Relaxed structures from a DFT study of V on Ti's site at the prismatic ⟨a⟩ edge dislocation in Ti (P63/mmc)

They can include metastable forms and reference structures, such as a clean host or a free molecule. Learned potentials proposed many of the starting structures, and made any amorphous part.

The defect in the dipole's cell (Ti647V), relaxed in PBEsol with the first 418 atoms held:
648
Lattice="39.0903 0 0 1.3669 30.2865 0 0 0 9.1859" pbc="T T T"
Ti 26.39 1.419 0.001
Ti 23.411 1.481 0.001
Ti 35.373 1.464 0.001
Ti 38.375 1.549 0.001
Ti 20.424 1.571 0.001
Ti 2.349 1.72 0.001
Ti 17.387 1.731 0.001
Ti 5.351 1.794 0.001
Ti 8.366 1.8 0.001
Ti 11.387 1.804 0.001
Ti 14.396 1.802 0.001
Ti 24.913 3.932 0.001
Ti 27.893 3.876 0.001
Ti 30.874 3.868 0.001
Ti 33.861 3.909 0.001
Ti 21.937 4.013 0.001
Ti 36.849 3.979 0.001
Ti 0.764 4.079 0.001
Ti 18.945 4.115 0.001
Ti 3.854 4.269 0.001
Ti 6.862 4.295 0.001
Ti 9.87 4.295 0.001
Ti 12.877 4.305 0.001
Ti 15.878 4.289 0.001
Ti 26.432 6.398 0.001
Ti 29.382 6.362 0.001
Ti 32.337 6.375 0.001
Ti 35.302 6.436 0.001
Ti 23.477 6.478 0.001
Ti 38.282 6.525 0.001
Ti 2.228 6.642 0.002
Ti 20.506 6.574 0.001
Ti 17.483 6.685 0.001
Ti 5.391 6.898 0.001
Ti 8.375 6.884 0.002
Ti 11.351 6.891 0.001
Ti 14.333 6.92 0.001
Ti 27.943 8.894 0.002
Ti 30.827 8.877 0.002
Ti 33.71 8.913 0.002
Ti 25.071 8.961 0.001
Ti 36.578 9 0.001
Ti 22.211 9.059 0.001
Ti 39.423 9.109 0.001
Ti 19.377 9.171 0.001
Ti 3.113 9.296 0.001
Ti 16.602 9.344 0.001
Ti 5.839 9.607 0.001
Ti 8.523 9.632 0
Ti 11.192 9.638 0.001
Ti 13.875 9.627 0
Ti 20.923 11.703 0.001
Ti 1.561 11.802 0.001
Ti 18.141 11.864 0.001
Ti 4.327 12.024 0.001
Ti 15.372 12.058 0
Ti 7.117 12.158 0
Ti 9.85 12.176 0
Ti 12.583 12.172 0
Ti 19.621 14.385 0.001
Ti 2.85 14.49 0
Ti 16.836 14.532 0
Ti 5.649 14.619 0
Ti 14.035 14.642 0
Ti 8.451 14.713 0
Ti 11.234 14.721 0
Ti 18.288 17.035 0.001
Ti 4.19 17.102 0
Ti 15.478 17.134 0
Ti 7.008 17.199 0
Ti 12.66 17.216 0
Ti 9.834 17.254 0
Ti 16.933 19.626 0.001
Ti 5.546 19.679 0
Ti 8.393 19.742 0
Ti 14.098 19.705 0
Ti 11.25 19.751 0
Ti 4.048 22.139 0
Ti 18.423 22.095 0.001
Ti 6.919 22.209 0
Ti 9.806 22.24 0
Ti 12.693 22.23 0
Ti 15.567 22.177 0
Ti 17.145 24.63 0.001
Ti 5.343 24.656 0.001
Ti 8.299 24.703 0.001
Ti 11.252 24.716 0.001
Ti 14.201 24.69 0
Ti 3.774 27.076 0.001
Ti 6.763 27.138 0.001
Ti 15.732 27.129 0.001
Ti 18.709 27.059 0.001
Ti 9.754 27.17 0.001
Ti 12.748 27.167 0.001
Ti 23.264 29.322 0.001
Ti 2.236 29.48 0.001
Ti 20.234 29.476 0.001
Ti 5.241 29.573 0.001
Ti 8.236 29.614 0.001
Ti 11.249 29.623 0.001
Ti 14.257 29.614 0.001
Ti 17.243 29.571 0.001
Ti 21.884 0.766 2.297
Ti 36.899 0.769 2.298
Ti 0.867 0.935 2.298
Ti 18.854 0.921 2.297
Ti 3.864 1.004 2.298
Ti 6.856 1.041 2.298
Ti 9.875 1.048 2.298
Ti 12.889 1.037 2.298
Ti 15.872 0.995 2.297
Ti 26.385 3.129 2.298
Ti 29.379 3.104 2.298
Ti 32.376 3.125 2.298
Ti 23.403 3.187 2.298
Ti 35.368 3.178 2.298
Ti 20.412 3.292 2.297
Ti 38.373 3.281 2.298
Ti 2.346 3.454 2.298
Ti 5.339 3.489 2.298
Ti 8.357 3.471 2.298
Ti 11.383 3.473 2.298
Ti 14.395 3.491 2.297
Ti 17.376 3.454 2.297
Ti 24.949 5.619 2.298
Ti 27.9 5.572 2.298
Ti 30.854 5.567 2.298
Ti 33.814 5.604 2.298
Ti 22 5.694 2.297
Ti 36.776 5.669 2.298
Ti 0.678 5.772 2.298
Ti 19.022 5.796 2.297
Ti 3.771 5.925 2.298
Ti 6.843 5.861 2.298
Ti 9.865 5.852 2.298
Ti 12.887 5.869 2.298
Ti 15.95 5.94 2.297
Ti 29.377 8.042 2.298
Ti 23.627 8.146 2.298
Ti 26.494 8.072 2.298
Ti 32.266 8.056 2.298
Ti 35.148 8.111 2.298
Ti 20.787 8.239 2.297
Ti 38.002 8.199 2.298
Ti 1.756 8.311 2.298
Ti 7.156 8.42 2.299
Ti 9.861 8.409 2.297
Ti 12.566 8.43 2.298
Ti 17.958 8.35 2.297
Ti 4.507 8.522 2.297
Ti 15.214 8.545 2.297
Ti 25.107 10.613 2.298
Ti 22.278 10.708 2.297
Ti 36.501 10.655 2.298
Ti 19.467 10.822 2.297
Ti 39.325 10.765 2.298
Ti 3.027 10.933 2.298
Ti 8.491 11.031 2.296
Ti 11.216 11.036 2.297
Ti 16.682 10.976 2.297
Ti 5.783 11.106 2.297
Ti 13.925 11.126 2.296
Ti 20.94 13.322 2.297
Ti 1.539 13.408 2.297
Ti 18.159 13.468 2.297
Ti 4.312 13.583 2.297
Ti 15.382 13.616 2.296
Ti 7.101 13.678 2.296
Ti 9.845 13.676 2.296
Ti 12.59 13.691 2.296
Ti 19.62 15.993 2.297
Ti 2.842 16.089 2.297
Ti 16.836 16.133 2.297
Ti 5.642 16.208 2.297
Ti 14.029 16.231 2.296
Ti 8.444 16.283 2.297
Ti 11.225 16.29 2.296
Ti 4.16 18.729 2.297
Ti 18.306 18.656 2.297
Ti 6.988 18.82 2.297
Ti 12.653 18.835 2.297
Ti 15.484 18.76 2.297
Ti 9.82 18.866 2.297
Ti 5.482 21.335 2.297
Ti 16.987 21.277 2.297
Ti 8.358 21.395 2.297
Ti 11.242 21.402 2.297
Ti 14.12 21.357 2.297
Ti 3.851 23.811 2.297
Ti 15.668 23.847 2.297
Ti 18.626 23.76 2.297
Ti 6.816 23.886 2.297
Ti 9.772 23.919 2.297
Ti 12.721 23.905 2.297
Ti 20.179 26.227 2.297
Ti 2.291 26.268 2.297
Ti 5.279 26.346 2.297
Ti 17.201 26.312 2.297
Ti 8.265 26.399 2.297
Ti 11.247 26.414 2.297
Ti 14.226 26.38 2.297
Ti 21.695 28.668 2.297
Ti 39.85 28.698 2.297
Ti 3.764 28.789 2.297
Ti 6.75 28.849 2.297
Ti 15.731 28.833 2.297
Ti 18.706 28.764 2.297
Ti 9.744 28.885 2.297
Ti 12.745 28.879 2.297
Ti 26.39 1.419 4.594
Ti 23.411 1.481 4.594
Ti 35.373 1.464 4.594
Ti 38.375 1.549 4.594
Ti 20.424 1.571 4.594
Ti 2.349 1.72 4.594
Ti 17.387 1.73 4.594
Ti 5.351 1.794 4.594
Ti 8.366 1.8 4.594
Ti 11.387 1.803 4.594
Ti 14.396 1.802 4.594
Ti 24.913 3.932 4.594
Ti 27.893 3.875 4.594
Ti 30.874 3.868 4.594
Ti 33.861 3.909 4.594
Ti 21.937 4.013 4.594
Ti 36.849 3.979 4.594
Ti 0.764 4.079 4.594
Ti 18.945 4.115 4.594
Ti 3.854 4.269 4.594
Ti 6.862 4.295 4.594
Ti 9.87 4.295 4.594
Ti 12.877 4.305 4.594
Ti 15.878 4.289 4.594
Ti 26.432 6.398 4.594
Ti 29.382 6.362 4.594
Ti 32.337 6.375 4.594
Ti 35.302 6.436 4.594
Ti 23.477 6.478 4.594
Ti 38.282 6.525 4.594
Ti 2.228 6.642 4.595
Ti 20.506 6.574 4.594
Ti 17.483 6.685 4.594
Ti 5.39 6.898 4.594
Ti 8.375 6.884 4.595
Ti 11.351 6.89 4.594
Ti 14.332 6.92 4.594
Ti 27.943 8.894 4.594
Ti 30.827 8.877 4.595
Ti 33.71 8.913 4.595
Ti 25.071 8.961 4.594
Ti 36.578 9 4.594
Ti 22.211 9.059 4.594
Ti 39.423 9.109 4.594
Ti 19.377 9.171 4.594
Ti 3.113 9.296 4.594
Ti 16.602 9.344 4.594
Ti 5.839 9.607 4.594
Ti 8.523 9.632 4.593
Ti 11.192 9.638 4.594
Ti 13.875 9.628 4.593
Ti 20.923 11.703 4.594
Ti 1.561 11.802 4.594
Ti 18.142 11.864 4.594
Ti 4.327 12.024 4.593
Ti 15.372 12.058 4.593
Ti 7.117 12.158 4.593
Ti 9.85 12.176 4.593
Ti 12.583 12.172 4.593
Ti 19.621 14.385 4.594
Ti 2.85 14.49 4.593
Ti 16.836 14.532 4.593
Ti 5.649 14.619 4.593
Ti 14.035 14.642 4.593
Ti 8.451 14.714 4.593
Ti 11.234 14.721 4.593
Ti 18.288 17.035 4.594
Ti 4.19 17.102 4.593
Ti 15.478 17.134 4.593
Ti 7.008 17.199 4.593
Ti 12.66 17.216 4.593
Ti 9.834 17.254 4.593
Ti 16.933 19.626 4.593
Ti 5.546 19.679 4.593
Ti 8.393 19.742 4.593
Ti 14.098 19.705 4.593
Ti 11.25 19.751 4.593
Ti 4.048 22.139 4.593
Ti 18.423 22.095 4.593
Ti 6.919 22.209 4.593
Ti 9.806 22.24 4.593
Ti 12.693 22.23 4.593
Ti 15.567 22.177 4.593
Ti 17.145 24.63 4.593
Ti 5.343 24.656 4.594
Ti 8.299 24.703 4.593
Ti 11.252 24.716 4.593
Ti 14.201 24.69 4.593
Ti 3.774 27.076 4.594
Ti 6.763 27.138 4.594
Ti 15.732 27.129 4.594
Ti 18.709 27.059 4.594
Ti 9.754 27.17 4.594
Ti 12.748 27.167 4.594
Ti 23.264 29.322 4.594
Ti 2.236 29.48 4.594
Ti 20.234 29.476 4.594
Ti 5.241 29.573 4.594
Ti 8.236 29.614 4.594
Ti 11.249 29.623 4.594
Ti 14.257 29.615 4.594
Ti 17.243 29.571 4.594
Ti 21.884 0.766 6.89
Ti 36.899 0.769 6.89
Ti 0.867 0.935 6.891
Ti 18.854 0.92 6.89
Ti 3.864 1.004 6.89
Ti 6.856 1.041 6.891
Ti 9.875 1.048 6.891
Ti 12.889 1.037 6.89
Ti 15.872 0.995 6.89
Ti 26.385 3.129 6.891
Ti 29.379 3.104 6.891
Ti 32.376 3.125 6.891
Ti 23.403 3.187 6.89
Ti 35.368 3.178 6.891
Ti 20.412 3.292 6.89
Ti 38.373 3.281 6.891
Ti 2.346 3.454 6.891
Ti 5.339 3.489 6.891
Ti 8.357 3.471 6.891
Ti 11.383 3.473 6.891
Ti 14.395 3.491 6.89
Ti 17.376 3.454 6.89
Ti 24.949 5.619 6.891
Ti 27.901 5.572 6.891
Ti 30.854 5.567 6.891
Ti 33.814 5.604 6.891
Ti 22 5.694 6.89
Ti 36.776 5.669 6.891
Ti 0.678 5.773 6.891
Ti 19.022 5.796 6.89
Ti 3.771 5.925 6.891
Ti 6.843 5.861 6.89
Ti 9.865 5.852 6.891
Ti 12.887 5.869 6.891
Ti 15.95 5.94 6.89
Ti 29.377 8.042 6.891
Ti 23.627 8.146 6.891
Ti 26.494 8.072 6.891
Ti 32.266 8.056 6.891
Ti 35.148 8.111 6.891
Ti 20.787 8.239 6.89
Ti 38.002 8.199 6.891
Ti 1.756 8.311 6.891
Ti 7.156 8.42 6.893
Ti 9.861 8.409 6.89
Ti 12.566 8.43 6.89
Ti 17.958 8.35 6.89
Ti 4.507 8.522 6.89
Ti 15.214 8.545 6.89
Ti 25.107 10.613 6.891
Ti 22.278 10.708 6.89
Ti 36.501 10.655 6.891
Ti 19.467 10.822 6.89
Ti 39.325 10.765 6.891
Ti 3.027 10.933 6.891
Ti 8.491 11.031 6.889
Ti 11.216 11.037 6.89
Ti 16.682 10.977 6.89
Ti 5.783 11.106 6.89
Ti 13.925 11.126 6.889
Ti 20.94 13.322 6.89
Ti 1.539 13.408 6.89
Ti 18.159 13.468 6.89
Ti 4.312 13.583 6.89
Ti 15.382 13.616 6.889
Ti 7.101 13.678 6.889
Ti 9.845 13.676 6.89
Ti 12.59 13.691 6.889
Ti 19.62 15.993 6.89
Ti 2.842 16.089 6.89
Ti 16.835 16.133 6.89
Ti 5.642 16.209 6.89
Ti 14.029 16.231 6.89
Ti 8.444 16.283 6.89
Ti 11.226 16.29 6.89
Ti 4.16 18.729 6.89
Ti 18.306 18.656 6.89
Ti 6.988 18.82 6.89
Ti 12.653 18.835 6.89
Ti 15.484 18.76 6.89
Ti 9.82 18.866 6.89
Ti 5.482 21.335 6.89
Ti 16.987 21.277 6.89
Ti 8.358 21.395 6.89
Ti 11.242 21.402 6.89
Ti 14.12 21.357 6.89
Ti 3.851 23.811 6.89
Ti 15.668 23.847 6.89
Ti 18.626 23.76 6.89
Ti 6.816 23.886 6.89
Ti 9.772 23.919 6.89
Ti 12.721 23.905 6.89
Ti 20.179 26.227 6.89
Ti 2.291 26.268 6.89
Ti 5.279 26.346 6.89
Ti 17.201 26.312 6.89
Ti 8.265 26.399 6.89
Ti 11.247 26.414 6.89
Ti 14.226 26.38 6.89
Ti 21.695 28.668 6.89
Ti 39.85 28.698 6.89
Ti 3.764 28.789 6.89
Ti 6.75 28.849 6.89
Ti 15.731 28.832 6.89
Ti 18.706 28.764 6.89
Ti 9.744 28.885 6.89
Ti 12.745 28.879 6.89
Ti 29.386 1.386 0
Ti 32.384 1.41 0.002
Ti 29.385 11.419 0.002
Ti 32.225 11.429 0.002
Ti 26.554 11.48 0.002
Ti 35.055 11.509 0.002
Ti 23.73 11.576 0.001
Ti 37.869 11.629 0.001
Ti 27.993 14.013 0.002
Ti 30.789 13.967 0.002
Ti 33.586 14.032 0.002
Ti 25.19 14.104 0.002
Ti 36.385 14.146 0.001
Ti 22.401 14.232 0.002
Ti 39.162 14.314 0.002
Ti 26.636 16.629 0.008
Ti 29.415 16.563 0
Ti 32.14 16.569 0
Ti 34.92 16.659 0.007
Ti 23.86 16.76 0.002
Ti 37.692 16.823 0.001
Ti 21.082 16.904 0
Ti 1.382 16.985 -0.001
Ti 28.072 19.146 0.013
Ti 30.769 19.242 0.02
Ti 33.463 19.155 0.01
Ti 22.56 19.407 0.003
Ti 19.757 19.526 0.002
Ti 38.985 19.47 0.003
Ti 2.712 19.584 0.001
Ti 26.8 21.729 0.013
Ti 34.719 21.74 0.024
Ti 29.436 21.84 0.032
Ti 32.088 21.847 0.006
Ti 24.075 21.888 0.007
Ti 37.453 21.933 0.007
Ti 1.198 22.045 0
Ti 21.259 21.999 0
Ti 29.257 24.398 0.006
Ti 32.276 24.404 0.011
Ti 20.097 24.549 0.001
Ti 23.084 24.451 0.006
Ti 38.474 24.479 0.006
Ti 2.381 24.58 0.001
Ti 24.738 26.791 0.002
Ti 27.733 26.772 0.007
Ti 33.792 26.773 0.007
Ti 36.796 26.794 0.001
Ti 21.701 26.947 0.001
Ti 39.858 26.966 0.001
Ti 29.244 29.224 0.002
Ti 32.27 29.222 0.002
Ti 35.27 29.249 0
Ti 26.25 29.253 0
Ti 38.268 29.314 0.002
Ti 24.877 0.681 2.297
Ti 27.876 0.654 2.298
Ti 30.89 0.654 2.298
Ti 33.895 0.683 2.298
Ti 27.948 10.548 2.298
Ti 30.805 10.534 2.298
Ti 33.661 10.571 2.298
Ti 29.373 13.037 2.299
Ti 32.211 13.05 2.299
Ti 26.551 13.107 2.299
Ti 35.033 13.138 2.298
Ti 23.74 13.2 2.298
Ti 37.843 13.25 2.298
Ti 30.781 15.538 2.299
Ti 27.985 15.596 2.299
Ti 33.58 15.618 2.298
Ti 25.185 15.701 2.299
Ti 36.38 15.745 2.298
Ti 22.4 15.84 2.298
Ti 39.158 15.916 2.297
Ti 29.412 18.078 2.3
Ti 32.132 18.087 2.297
Ti 26.645 18.189 2.301
Ti 34.903 18.226 2.298
Ti 23.888 18.354 2.299
Ti 37.657 18.421 2.298
Ti 21.107 18.516 2.297
Ti 1.348 18.6 2.297
Ti 28.208 20.63 2.309
V 30.763 20.58 2.282
Ti 33.318 20.65 2.301
Ti 25.434 20.845 2.297
Ti 36.094 20.902 2.299
Ti 22.664 21.051 2.297
Ti 38.869 21.121 2.298
Ti 2.615 21.239 2.297
Ti 19.844 21.173 2.297
Ti 30.768 23.302 2.301
Ti 27.758 23.366 2.296
Ti 33.78 23.384 2.299
Ti 24.662 23.551 2.299
Ti 36.893 23.599 2.298
Ti 21.608 23.659 2.297
Ti 39.955 23.713 2.297
Ti 26.243 25.97 2.299
Ti 29.27 25.966 2.297
Ti 32.25 25.972 2.299
Ti 35.284 25.987 2.298
Ti 23.174 26.127 2.297
Ti 38.375 26.168 2.297
Ti 24.736 28.516 2.297
Ti 27.735 28.466 2.297
Ti 30.754 28.466 2.298
Ti 33.777 28.472 2.298
Ti 36.783 28.529 2.298
Ti 29.386 1.386 4.596
Ti 32.384 1.41 4.593
Ti 29.385 11.419 4.595
Ti 32.225 11.429 4.595
Ti 26.554 11.48 4.594
Ti 35.055 11.509 4.594
Ti 23.73 11.576 4.594
Ti 37.869 11.629 4.594
Ti 27.993 14.013 4.595
Ti 30.789 13.968 4.596
Ti 33.586 14.032 4.595
Ti 25.19 14.104 4.596
Ti 36.385 14.146 4.595
Ti 22.401 14.232 4.593
Ti 39.162 14.314 4.593
Ti 26.636 16.628 4.592
Ti 29.416 16.564 4.598
Ti 32.139 16.569 4.596
Ti 34.92 16.659 4.59
Ti 23.859 16.76 4.595
Ti 37.692 16.823 4.595
Ti 21.082 16.904 4.596
Ti 1.382 16.985 4.595
Ti 28.07 19.142 4.595
Ti 33.464 19.154 4.59
Ti 25.332 19.258 4.607
Ti 30.767 19.254 4.561
Ti 36.205 19.303 4.607
Ti 22.56 19.407 4.593
Ti 19.757 19.526 4.593
Ti 38.985 19.47 4.592
Ti 2.712 19.584 4.593
Ti 26.799 21.729 4.566
Ti 34.719 21.74 4.58
Ti 29.43 21.844 4.61
Ti 32.087 21.848 4.589
Ti 24.075 21.888 4.59
Ti 37.454 21.932 4.59
Ti 1.198 22.045 4.595
Ti 21.259 21.999 4.595
Ti 26.191 24.334 4.603
Ti 35.353 24.341 4.604
Ti 29.256 24.399 4.585
Ti 32.275 24.403 4.59
Ti 20.097 24.549 4.593
Ti 23.084 24.451 4.59
Ti 38.474 24.479 4.589
Ti 2.381 24.58 4.593
Ti 24.737 26.79 4.594
Ti 27.733 26.772 4.589
Ti 30.76 26.799 4.603
Ti 33.792 26.773 4.589
Ti 36.795 26.793 4.595
Ti 21.701 26.947 4.594
Ti 39.858 26.966 4.594
Ti 29.244 29.224 4.594
Ti 32.269 29.222 4.594
Ti 35.27 29.249 4.596
Ti 26.25 29.253 4.595
Ti 38.268 29.314 4.593
Ti 24.878 0.682 6.89
Ti 27.871 0.653 6.891
Ti 30.895 0.653 6.891
Ti 33.894 0.684 6.891
Ti 27.948 10.547 6.891
Ti 30.805 10.534 6.891
Ti 33.661 10.571 6.891
Ti 29.373 13.037 6.892
Ti 32.211 13.05 6.891
Ti 26.551 13.104 6.892
Ti 35.033 13.135 6.891
Ti 23.739 13.2 6.891
Ti 37.844 13.25 6.891
Ti 30.782 15.539 6.892
Ti 27.979 15.595 6.891
Ti 33.586 15.617 6.891
Ti 25.187 15.701 6.892
Ti 36.378 15.744 6.891
Ti 22.401 15.836 6.891
Ti 39.158 15.912 6.89
Ti 29.417 18.083 6.893
Ti 32.128 18.09 6.889
Ti 26.65 18.165 6.894
Ti 34.9 18.2 6.891
Ti 23.876 18.353 6.892
Ti 37.67 18.42 6.891
Ti 21.106 18.521 6.89
Ti 1.349 18.605 6.89
Ti 28.112 20.609 6.899
Ti 30.762 20.618 6.886
Ti 33.416 20.625 6.893
Ti 25.426 20.888 6.89
Ti 36.102 20.946 6.892
Ti 22.668 21.051 6.89
Ti 38.867 21.12 6.891
Ti 2.617 21.238 6.89
Ti 19.842 21.173 6.89
Ti 27.792 23.333 6.89
Ti 33.741 23.348 6.892
Ti 30.766 23.389 6.893
Ti 24.631 23.559 6.892
Ti 36.925 23.608 6.89
Ti 21.608 23.665 6.89
Ti 39.954 23.719 6.89
Ti 26.246 25.977 6.891
Ti 29.246 25.96 6.89
Ti 32.274 25.967 6.892
Ti 35.279 25.994 6.891
Ti 23.175 26.123 6.891
Ti 38.375 26.164 6.891
Ti 24.732 28.516 6.89
Ti 27.738 28.46 6.891
Ti 30.754 28.475 6.891
Ti 33.774 28.466 6.891
Ti 36.788 28.53 6.891
Ti 25.333 19.259 9.177
Ti 36.206 19.303 9.175
Ti 26.191 24.334 9.18
Ti 35.354 24.341 9.178
Ti 30.76 26.799 9.18
